Relaxed crystal structures

Tl2HgTe4 (I-42d), relaxed in r2SCAN+rVV10:
{"group": "I-42d", "cell": {"a": 11.379, "c": 8.333}, "sites": [["Hg", "4a", 0, 0, 0], ["Tl", "8d", 0.3751, 0.25, 0.125], ["Te", "16e", 0.1049, 0.1523, 0.2223]]}

Tl2HgTe4 (I-42d), relaxed in r2SCAN+rVV10:
{"group": "I-42d", "cell": {"a": 12.707, "c": 6.112}, "sites": [["Hg", "4a", 0, 0, 0], ["Tl", "8d", 0.295, 0.25, 0.125], ["Te", "16e", 0.0117, 0.1752, 0.289]]}

Tl2GeTe4 (I222), relaxed in r2SCAN+rVV10:
{"group": "I222", "cell": {"a": 8.226, "b": 8.492, "c": 7.024}, "sites": [["Tl", "2a", 0, 0, 0], ["Tl", "2b", 0.5, 0, 0], ["Ge", "2d", 0, 0.5, 0], ["Te", "8k", 0.1848, 0.672, 0.2202]]}

Tl2CdTe4 (I-42d), relaxed in r2SCAN+rVV10:
{"group": "I-42d", "cell": {"a": 12.645, "c": 6.187}, "sites": [["Cd", "4a", 0, 0, 0], ["Tl", "8d", 0.2932, 0.25, 0.125], ["Te", "16e", 0.0129, 0.1747, 0.2874]]}

Tl2HgTe4 (Fddd), relaxed in r2SCAN+rVV10:
{"group": "Fddd", "origin": 1, "cell": {"a": 20.684, "b": 16.399, "c": 5.715}, "sites": [["Hg", "8a", 0, 0, 0], ["Tl", "16e", 0.3007, 0, 0], ["Te", "32h", 0.0797, 0.1012, 0.2909]]}

Cs2HgTe4 (I-42d), relaxed in r2SCAN+rVV10:
{"group": "I-42d", "cell": {"a": 12.036, "c": 8.81}, "sites": [["Hg", "4a", 0, 0, 0], ["Cs", "8d", 0.3787, 0.25, 0.125], ["Te", "16e", 0.0752, 0.156, 0.2137]]}
